Relaxed crystal structures

Zn3P2 (P42/nmc), no spin, relaxed in r2SCAN:
{"group": "P4_2/nmc", "origin": 1, "cell": {"a": 8.036, "c": 11.332}, "sites": [["Zn", "8g", 0, 0.2158, 0.1068], ["Zn", "8g", 0, 0.2838, 0.3855], ["Zn", "8g", 0, 0.2473, 0.6473], ["P", "4c", 0, 0, 0.2472], ["P", "4d", 0, 0.5, 0.2458], ["P", "8f", 0.2538, 0.2538, 0]]}

LaMg2ZnP3 (P63/mmc), relaxed in r2SCAN:
{"group": "P6_3/mmc", "cell": {"a": 4.126, "c": 21.522}, "sites": [["La", "2a", 0, 0, 0], ["Mg", "4f", "1/3", "2/3", 0.6329], ["Zn", "2c", "1/3", "2/3", 0.25], ["P", "2d", "1/3", "2/3", 0.75], ["P", "4f", "1/3", "2/3", 0.0836]]}

CaMgZnP2 (P3m1), relaxed in r2SCAN:
{"group": "P3m1", "cell": {"a": 4.116, "c": 6.871}, "sites": [["Ca", "1a", 0, 0, 0], ["Mg", "1b", "1/3", "2/3", 0.6265], ["Zn", "1c", "2/3", "1/3", 0.3663], ["P", "1b", "1/3", "2/3", 0.2554], ["P", "1c", "2/3", "1/3", 0.741]]}
